Relaxed structures from a DFT study of these cases:
- an O dangling bond (backed by two Al) with added H near the interface of amorphous Al2O3 on monolayer MoS2
- an O dangling bond (backed by two Al) near the interface of amorphous Al2O3 on monolayer MoS2

They can include metastable forms and reference structures, such as a clean host or a free molecule. Learned potentials proposed many of the starting structures, and made any amorphous part.

A periodic cell (Al60H8Mo16O94S32), relaxed in r2SCAN+rVV10:
210
Lattice="12.6898 0 0 0 10.9897 0 0 0 19.6064" pbc="T T T"
S 3.663 1.584 1.541
S 6.836 1.585 1.537
S 10.007 1.583 1.544
S 5.245 4.327 1.538
S 8.419 4.33 1.534
S 11.603 4.33 1.531
S 0.496 7.08 1.516
S 3.673 7.069 1.526
S 6.835 7.076 1.54
S 9.998 7.088 1.531
S 2.09 9.821 1.537
S 5.255 9.824 1.536
S 8.42 9.827 1.538
S 0.469 1.594 1.613
S 2.072 4.327 1.56
S 11.566 9.827 1.553
Mo 2.081 0.66 3.103
Mo 5.252 0.667 3.094
Mo 8.417 0.667 3.097
Mo 11.581 0.661 3.117
Mo 0.488 3.434 3.129
Mo 3.663 3.414 3.106
Mo 6.834 3.415 3.098
Mo 10.011 3.425 3.093
Mo 2.081 6.168 3.085
Mo 5.25 6.155 3.096
Mo 8.422 6.16 3.091
Mo 11.596 6.172 3.074
Mo 0.485 8.907 3.08
Mo 3.67 8.898 3.087
Mo 6.84 8.91 3.097
Mo 10 8.912 3.106
S 3.667 1.571 4.648
S 11.586 4.368 4.638
S 0.492 7.082 4.64
S 10.013 7.077 4.646
S 2.073 9.797 4.628
S 0.49 1.582 4.673
S 6.833 1.584 4.658
S 10 1.595 4.653
S 5.25 4.327 4.661
S 8.424 4.331 4.656
S 2.084 4.355 4.665
S 3.664 7.074 4.652
S 6.837 7.076 4.652
S 5.247 9.823 4.651
S 8.417 9.828 4.665
S 11.598 9.815 4.661
H 8.309 6.979 6.769
H 3.111 0.234 6.993
H 9.102 2.09 7.106
H 3.227 2.374 7.311
O 2.246 2.645 7.34
O 11.345 3.556 7.336
O 2.291 10.898 7.382
O 11.629 6.625 7.689
O 8.497 6.905 7.716
O 10.516 9.181 7.653
O 12.351 0.66 7.838
O 4.709 2.024 7.774
O 9.486 1.689 7.892
O 0.727 8.933 7.863
O 6.62 4.566 8.019
O 1.047 5.367 8.048
O 3.826 4.79 8.104
Al 11.975 4.936 8.114
Al 1.343 1.312 8.191
Al 11.297 2.082 8.21
Al 10.201 7.586 8.185
Al 11.967 9.902 8.212
Al 0.747 7.172 8.284
O 2.711 7.588 8.278
Al 5.225 3.612 8.402
Al 2.475 9.382 8.417
O 4.582 9.927 8.389
Al 2.155 4.066 8.469
Al 7.103 6.087 8.611
O 5.597 7.148 8.573
Al 5.204 0.622 8.712
Al 3.935 6.427 8.748
O 6.847 1.121 9.141
O 0.476 2.784 9.16
Al 8.566 1.459 9.413
Al 5.526 8.747 9.352
O 2.338 1.13 9.652
O 11.549 4.884 9.853
O 10.082 7.268 9.896
O 10.878 1.974 9.971
O 0.23 7.342 9.996
O 12.001 9.929 10.001
O 9.366 0.083 10.175
O 5.224 3.394 10.195
O 2.585 3.778 10.157
O 6.888 9.378 10.228
O 2.158 9.669 10.198
O 7.581 6.223 10.315
O 4.856 0.554 10.504
O 3.679 6.185 10.51
Al 1.567 2.391 10.639
O 8.019 2.626 10.649
Al 11.733 3.353 10.707
Al 11.219 0.318 10.821
Al 11.513 6.462 10.756
Al 3.11 0.164 10.932
Al 6.206 1.953 10.874
O 4.646 8.593 10.873
Al 0.572 8.884 10.891
Al 3.963 4.47 11.101
Al 8.224 10.142 11.08
Al 8.912 7.192 11.318
O 0.176 0.931 11.384
Al 3.415 7.586 11.624
Al 5.614 9.984 11.737
O 0.462 3.273 11.83
Al 6.814 5.651 11.79
O 9.153 8.879 11.852
O 7.046 0.22 11.987
O 10.531 3.601 12.05
O 2.598 1.699 12.139
Al 8.822 3.174 12.086
O 10.223 6.289 12.109
O 1.755 7.973 12.128
O 12.553 5.741 12.249
O 5.296 4.992 12.279
O 12.043 8.453 12.307
O 3.883 10.366 12.411
O 10.641 10.871 12.508
O 5.862 2.316 12.633
O 2.853 4.415 12.635
O 7.688 4.363 12.698
O 7.716 6.842 12.743
Al 0.747 1.567 12.917
Al 10.546 9.151 13.03
Al 0.987 4.467 13.09
Al 10.931 5.007 13.11
Al 0.458 7.21 13.13
O 8.813 1.843 13.212
O 6.193 9.067 13.181
O 4.004 7.163 13.309
Al 7.074 1.284 13.627
Al 3.195 2.74 13.611
Al 10.311 1.088 13.718
Al 6.07 3.856 13.697
O 1.403 0.066 13.802
Al 3.14 10.857 13.869
Al 3.374 5.631 14.012
O 11.992 1.591 14.085
O 1.464 2.893 14.133
Al 8.088 5.78 14.114
O 1.547 5.919 14.138
Al 4.904 8.429 14.163
O 12.169 4.39 14.311
O 9.623 4.861 14.323
O 4.322 3.922 14.484
O 9.456 8.685 14.472
O 3.737 1.328 14.655
O 12.086 7.189 14.663
O 6.868 2.658 14.829
O 6.535 5.297 14.813
Al 7.486 9.177 14.761
O 6.945 10.94 14.806
O 3.651 9.528 14.931
O 11.701 9.789 14.914
Al 0.251 10.985 15.113
O 9.769 0.472 15.225
Al 12.583 2.871 15.388
O 6.021 8.278 15.499
Al 0.048 5.682 15.669
O 8.444 6.621 15.729
O 3.634 5.91 15.812
Al 10.111 7.169 15.771
Al 9.902 4.388 16.044
Al 12.531 8.412 15.992
Al 10.029 9.839 16.032
O 10.795 2.86 16.231
O 1.138 9.665 16.212
O 0.496 1.333 16.266
Al 4.412 4.374 16.253
Al 4.079 1.474 16.409
O 11 5.715 16.407
O 8.243 9.66 16.436
O 0.671 4.154 16.481
Al 2.876 9.564 16.512
Al 7.018 2.793 16.596
Al 7.083 5.552 16.602
O 0.96 7.04 16.622
Al 7.065 0.059 16.651
Al 9.849 1.436 16.693
O 3.347 3.048 16.816
O 8.329 4.175 16.788
O 10.89 8.387 16.776
O 5.733 1.356 16.886
O 5.899 4.128 17.056
Al 2.634 6.655 17.116
O 3.009 0.237 17.203
O 8.158 1.48 17.152
Al 5.565 8.118 17.192
O 3.634 8.181 17.327
O 10.577 0.037 17.486
Al 1.964 3.857 17.623
Al 1.358 0.817 17.689
O 6.311 6.69 17.687
O 5.942 9.828 17.69
H 11.339 10.89 18.079
O 2.623 5.324 18.206
H 5.432 10.266 18.38
O 1.52 2.394 18.563
O 0.356 10.851 18.711
H 0.568 9.975 19.034
H 1.044 2.388 19.414
